Relaxed structures: Au on GaSb(001)

The contact is strained to fit the semiconductor's face, in one or more orientations, and the learned potential PET-MAD chose the terminations. DFT then relaxed each cell, with the semiconductor's middle held.

A periodic cell with two interfaces (Au63Ga34Sb28), relaxed in r2SCAN:
125
Lattice="8.6722 0 0 0 8.6722 0 1.4448 1.148 38.2894" pbc="T T T"
Ga 2.168 2.168 0.766
Ga 6.504 2.168 0.766
Ga 2.168 6.504 0.766
Ga 6.504 6.504 0.766
Sb 2.168 4.336 2.3
Sb 6.504 4.336 2.3
Sb 2.168 8.672 2.3
Sb 6.504 8.672 2.3
Ga 4.336 4.336 3.833
Ga 8.672 4.336 3.833
Ga 4.336 8.672 3.833
Ga 8.672 8.672 3.833
Sb 4.336 2.168 5.366
Sb 8.672 2.168 5.366
Sb 4.336 6.504 5.366
Sb 8.672 6.504 5.366
Ga 2.158 2.241 6.918
Ga 6.506 2.171 6.904
Ga 6.503 6.401 6.911
Ga 2.167 6.507 6.943
Sb 6.501 8.62 8.355
Sb 2.236 8.738 8.437
Sb 6.501 4.273 8.508
Sb 2.084 4.371 8.527
Au 8.635 8.872 9.814
Ga 4.291 4.14 9.944
Au 4.446 8.811 9.942
Au 8.613 4.31 10.101
Au 2.147 0.734 11.362
Au 6.609 8.802 11.705
Au 4.215 2.531 11.913
Au 6.988 2.923 11.902
Au 1.612 5.587 11.868
Ga 0.987 2.873 12.034
Au 4.43 5.416 12.106
Ga 8.954 7.788 12.176
Au 7.318 5.752 12.331
Ga 4.151 7.966 12.381
Au 8.248 0.717 14.149
Au 5.344 0.914 14.15
Au 2.536 3.78 14.094
Au 2.486 0.949 14.197
Au 2.54 6.741 14.197
Au 8.351 3.643 14.272
Au 5.45 3.748 14.277
Au 5.513 6.698 14.359
Ga 8.267 6.652 14.659
Au 1.07 2.312 16.341
Au 3.95 2.321 16.317
Au 6.845 2.273 16.342
Au 1.089 5.212 16.273
Au 3.945 5.189 16.308
Au 1.083 8.137 16.332
Au 6.862 5.168 16.396
Au 3.948 8.121 16.369
Au 6.826 8.129 16.429
Au 2.497 0.912 18.436
Au 2.503 3.785 18.411
Au 5.39 3.753 18.444
Au 2.487 6.651 18.423
Au 5.381 0.901 18.464
Au 8.299 0.884 18.461
Au 8.306 3.747 18.467
Au 5.382 6.634 18.454
Au 8.305 6.654 18.465
Au 3.94 5.204 20.517
Au 1.066 8.13 20.535
Au 3.93 8.126 20.487
Au 6.813 8.08 20.508
Au 6.843 2.331 20.59
Au 1.062 2.374 20.596
Au 3.94 2.355 20.563
Au 1.072 5.226 20.578
Au 6.87 5.184 20.555
Ga 8.263 0.86 22.327
Au 5.465 0.84 22.603
Au 2.452 0.994 22.641
Au 5.374 6.556 22.607
Au 2.506 6.717 22.591
Au 8.272 6.77 22.616
Au 5.434 3.741 22.695
Au 2.595 3.837 22.739
Au 8.335 3.778 22.745
Ga 3.893 8.192 24.255
Au 8.384 1.369 24.806
Ga 1.284 3.591 24.983
Au 1.161 7.573 24.996
Au 6.312 7.718 24.989
Ga 5.615 4.434 25.136
Au 7.979 5.441 25.067
Au 3.116 5.502 25.076
Au 5.629 1.843 25.222
Au 2.522 1.407 25.49
Au 7.891 3.29 26.746
Au 3.855 3.453 26.807
Ga 8.026 7.61 26.824
Au 3.539 7.707 26.785
Sb 7.954 1.145 28.272
Sb 3.627 1.241 28.272
Sb 8.02 5.434 28.338
Sb 3.682 5.588 28.335
Ga 1.455 1.179 29.808
Ga 5.802 1.154 29.819
Ga 1.515 5.469 29.852
Ga 5.837 5.501 29.853
Sb 1.454 3.313 31.386
Sb 5.782 3.319 31.372
Sb 1.45 7.669 31.357
Sb 5.785 7.67 31.38
Ga 3.613 3.316 32.924
Ga 7.949 3.316 32.924
Ga 3.613 7.652 32.924
Ga 7.949 7.652 32.924
Sb 3.613 1.148 34.457
Sb 7.949 1.148 34.457
Sb 3.613 5.484 34.457
Sb 7.949 5.484 34.457
Ga 1.445 1.148 35.99
Ga 5.781 1.148 35.99
Ga 1.445 5.484 35.99
Ga 5.781 5.484 35.99
Sb 1.445 3.316 37.523
Sb 5.781 3.316 37.523
Sb 1.445 7.652 37.523
Sb 5.781 7.652 37.523

A periodic cell with two interfaces (Au27Ga19Sb16), relaxed in r2SCAN:
62
Lattice="4.3361 4.3361 0 -4.3361 4.3361 0 3.9668 0.0583 39.3517" pbc="T T T"
Ga 2.168 2.168 0.766
Ga 2.168 6.504 0.766
Sb -2.168 4.336 2.3
Sb 2.168 4.336 2.3
Ga 0 4.336 3.833
Ga 4.336 4.336 3.833
Sb 0 2.168 5.366
Sb 0 6.504 5.366
Ga 2.167 2.165 6.894
Ga 2.167 6.501 6.894
Sb -2.169 4.332 8.423
Sb 2.169 4.332 8.423
Ga 0 4.326 9.945
Ga 4.335 4.332 9.952
Sb 0.002 2.165 11.482
Sb 0.004 6.494 11.475
Ga 2.176 2.159 13.093
Ga 2.168 6.492 13.098
Au -2.15 4.326 14.592
Au 2.178 4.319 14.592
Au 0.006 2.147 14.747
Au 0.01 6.491 14.737
Au 2.167 2.146 16.645
Au 2.163 6.481 16.633
Au 0.002 4.319 16.651
Au 4.335 4.305 16.662
Au -0.018 2.141 18.534
Au -2.163 4.303 18.559
Au 2.162 4.317 18.555
Au -0.005 6.47 18.562
Au 2.122 2.137 20.451
Au 0.005 4.283 20.489
Au 4.338 4.308 20.465
Au 2.157 6.474 20.476
Au 4.224 2.083 22.38
Au 2.252 4.292 22.396
Au 6.503 4.339 22.423
Au 4.32 6.473 22.465
Ga 2.115 6.533 23.917
Au 2.123 2.123 24.374
Au 4.575 3.944 24.558
Au 0.497 4.527 24.582
Au 3.99 6.405 25.789
Ga 4.197 2.042 26.332
Ga 2.474 4.374 26.289
Au 6.838 4.385 26.303
Au 2.046 2.325 27.841
Au 1.899 6.505 27.852
Sb 6.095 4.412 29.357
Sb 1.735 4.398 29.472
Ga -0.466 4.395 30.934
Ga 3.946 4.398 30.913
Sb 3.968 2.232 32.464
Sb 3.962 6.561 32.462
Ga 1.799 2.226 33.986
Ga 1.799 6.562 33.986
Sb 1.799 4.394 35.519
Sb 6.135 4.394 35.519
Ga -0.369 4.394 37.052
Ga 3.967 4.394 37.052
Sb 3.967 2.226 38.585
Sb 3.967 6.562 38.585

A periodic cell with two interfaces (Au50Ga34Sb32), relaxed in r2SCAN:
116
Lattice="8.6722 0 0 0 8.6722 0 -2.2838 -2.1816 37.2204" pbc="T T T"
Ga 2.168 2.168 0.766
Ga 6.504 2.168 0.766
Ga 2.168 6.504 0.766
Ga 6.504 6.504 0.766
Sb 2.168 0 2.3
Sb 6.504 0 2.3
Sb 2.168 4.336 2.3
Sb 6.504 4.336 2.3
Ga 0 0 3.833
Ga 4.336 0 3.833
Ga 0 4.336 3.833
Ga 4.336 4.336 3.833
Sb 0 2.168 5.366
Sb 4.336 2.168 5.366
Sb 0 6.504 5.366
Sb 4.336 6.504 5.366
Ga 2.168 2.156 6.911
Ga 6.504 2.157 6.913
Ga 2.167 6.515 6.914
Ga 6.504 6.514 6.915
Sb 2.168 4.332 8.431
Sb 6.504 4.333 8.434
Sb 2.166 0.002 8.497
Sb 6.504 0 8.499
Ga 0.001 4.323 9.961
Ga 4.334 4.327 9.959
Ga 0 0.004 10.067
Ga 4.334 0.007 10.061
Sb -0.001 2.205 11.592
Sb 4.338 2.209 11.586
Sb -0.002 6.458 11.562
Sb 4.337 6.464 11.558
Au 2.168 2.807 13.048
Au 6.506 2.797 13.049
Au 2.169 5.904 13.033
Au 6.505 5.874 13.018
Au -0.001 1.417 14.424
Au 4.34 1.414 14.405
Au 0.001 4.33 14.393
Au 4.326 4.33 14.38
Au -0.012 7.254 14.385
Au 4.352 7.26 14.366
Au 2.169 -0.024 15.614
Au 6.501 -0.01 15.637
Au 6.497 5.735 15.835
Au 2.164 2.886 15.883
Au 6.503 2.895 15.896
Au 2.16 5.738 15.853
Au -0.003 1.41 17.22
Au 4.329 1.415 17.208
Au -0.016 7.208 17.177
Au 4.327 7.208 17.167
Au -0.002 4.304 17.315
Au 4.334 4.307 17.269
Au 2.152 -0.046 18.526
Au 6.492 -0.028 18.548
Au 6.511 5.733 18.616
Au 2.155 2.86 18.692
Au 6.518 2.867 18.737
Au 2.147 5.74 18.666
Au 4.322 1.395 20.037
Au -0.02 7.168 20.004
Au 4.328 7.184 19.985
Au -0.018 1.401 20.077
Au 4.34 4.272 20.085
Au -0.001 4.254 20.246
Au 2.123 -0.087 21.356
Au 6.487 -0.043 21.388
Au 6.487 5.693 21.403
Au 2.177 2.795 21.521
Au 2.171 5.703 21.484
Au 6.509 2.799 21.684
Au 4.31 1.373 22.932
Au 4.352 4.234 22.932
Au -0.075 7.084 22.896
Au 4.239 7.124 22.871
Au -0.105 1.355 23.004
Au 0.114 4.216 23.204
Ga 6.399 5.846 23.953
Ga 2.079 6.023 24.141
Ga 2.135 2.558 24.163
Au 6.388 -0.177 24.261
Au 2.031 -0.048 24.366
Ga 4.256 -0.044 25.631
Ga -0.185 -0.027 25.666
Au 5.778 4.171 25.661
Ga -0.357 4.29 25.711
Au 3.019 4.324 25.727
Sb 4.319 2.189 27.127
Sb 4.129 6.443 27.186
Sb -0.083 2.127 27.256
Sb -0.122 6.482 27.258
Ga 2.138 2.181 28.734
Ga 6.329 6.455 28.724
Ga 6.413 2.129 28.804
Ga 2.043 6.544 28.805
Sb 6.377 -0.056 30.31
Sb 2.059 0.034 30.327
Sb 2.056 4.34 30.304
Sb 6.387 4.317 30.313
Ga -0.116 -0.014 31.855
Ga 4.22 -0.014 31.855
Ga -0.116 4.322 31.855
Ga 4.22 4.322 31.855
Sb -0.116 2.154 33.388
Sb 4.22 2.154 33.388
Sb -0.116 6.491 33.388
Sb 4.22 6.491 33.388
Ga 2.052 2.154 34.921
Ga 6.388 2.154 34.921
Ga 2.052 6.491 34.921
Ga 6.388 6.491 34.921
Sb 2.052 -0.014 36.454
Sb 6.388 -0.014 36.454
Sb 2.052 4.322 36.454
Sb 6.388 4.322 36.454

A periodic cell with two interfaces (Au52Ga34Sb28), relaxed in r2SCAN:
114
Lattice="4.3361 4.3361 0 -8.6722 8.6722 0 -2.3147 1.5431 36.1433" pbc="T T T"
Ga -2.168 2.168 0.766
Ga -6.504 6.504 0.766
Ga -2.168 6.504 0.766
Ga -6.504 10.84 0.766
Sb -2.168 4.336 2.3
Sb 2.168 4.336 2.3
Sb -6.504 8.672 2.3
Sb -2.168 8.672 2.3
Ga -4.336 4.336 3.833
Ga 0 4.336 3.833
Ga -8.672 8.672 3.833
Ga -4.336 8.672 3.833
Sb 0 2.168 5.366
Sb -4.336 6.504 5.366
Sb 0 6.504 5.366
Sb -4.336 10.84 5.366
Ga -2.154 2.191 6.904
Ga -6.521 6.501 6.908
Ga -2.171 6.507 6.901
Ga -6.496 10.788 6.9
Sb 2.186 4.324 8.429
Sb -2.19 4.355 8.417
Sb -6.678 8.649 8.436
Sb -2.12 8.677 8.466
Au -4.46 8.44 9.81
Au -0.044 4.711 9.9
Au -4.241 4.098 10.067
Au -8.678 9.294 10.089
Au -6.431 11.959 11.125
Au 1.915 6.163 11.227
Au -2.386 9.268 11.36
Ga -0.576 6.611 11.801
Ga -5.332 7.032 11.795
Ga -4.773 10.131 11.886
Ga -0.041 2.355 12.084
Au -1.798 4.358 12.098
Au -7.034 8.893 12.448
Au -4.516 4.668 12.973
Au -2.943 6.989 12.963
Au 0.995 4.406 13.445
Au -5.112 11.977 13.632
Au -3.337 9.683 14.216
Au -5.496 7.52 14.357
Au -0.545 6.568 14.499
Au -8.38 10.272 14.478
Ga -2.578 4.177 14.608
Au 2.033 6.102 15.583
Au -5.224 4.902 15.714
Au -5.799 10.054 15.722
Au -3.021 7.057 15.825
Au -0.223 4.048 15.884
Au -7.955 7.774 15.887
Au -6.246 12.443 17.135
Au -2.685 4.479 17.242
Au -5.46 7.465 17.215
Au -3.363 9.571 17.235
Au -0.46 6.604 17.33
Au -8.348 10.256 17.287
Au -5.197 4.801 18.548
Au -2.239 1.927 18.63
Au -0.069 4.111 18.721
Au -2.962 6.98 18.737
Au -7.999 7.737 18.692
Au -5.806 9.917 18.727
Au -5.441 7.324 20.032
Au -6.135 12.476 20.01
Au -8.345 10.292 20.095
Au -2.573 4.344 20.15
Au -0.497 6.604 20.228
Au -3.383 9.462 20.197
Ga -4.929 4.927 21.086
Au 0.071 4.086 21.537
Au -7.9 7.89 21.502
Au -2.277 7.916 22.376
Ga -6.138 11.773 22.433
Ga -5.568 7.852 22.528
Ga -2.444 3.842 22.668
Au -4.23 9.999 22.919
Ga -0.589 6.108 23.023
Au -8.145 10.279 22.969
Au 2.038 5.66 23.12
Au -3.962 5.875 23.218
Au -0.423 3.788 24.478
Au -4.628 12.403 24.502
Au -0.049 7.94 24.713
Au -4.381 8.04 24.854
Sb -8.819 10.256 26.059
Sb -0.225 5.789 26.228
Sb -4.491 10.301 26.174
Sb -4.483 5.798 26.262
Ga 2.038 5.845 27.642
Ga -6.681 10.238 27.664
Ga -2.35 10.241 27.719
Ga -2.352 5.866 27.788
Sb -2.317 3.661 29.243
Sb -6.647 8.079 29.232
Sb -6.65 12.384 29.231
Sb -2.32 8.067 29.253
Ga -0.147 3.711 30.778
Ga -4.483 8.047 30.778
Ga -0.147 8.047 30.778
Ga -4.483 12.383 30.778
Sb -4.483 5.879 32.311
Sb -0.147 5.879 32.311
Sb -8.819 10.215 32.311
Sb -4.483 10.215 32.311
Ga -2.315 5.879 33.844
Ga 2.021 5.879 33.844
Ga -6.651 10.215 33.844
Ga -2.315 10.215 33.844
Sb -2.315 3.711 35.377
Sb -6.651 8.047 35.377
Sb -2.315 8.047 35.377
Sb -6.651 12.383 35.377
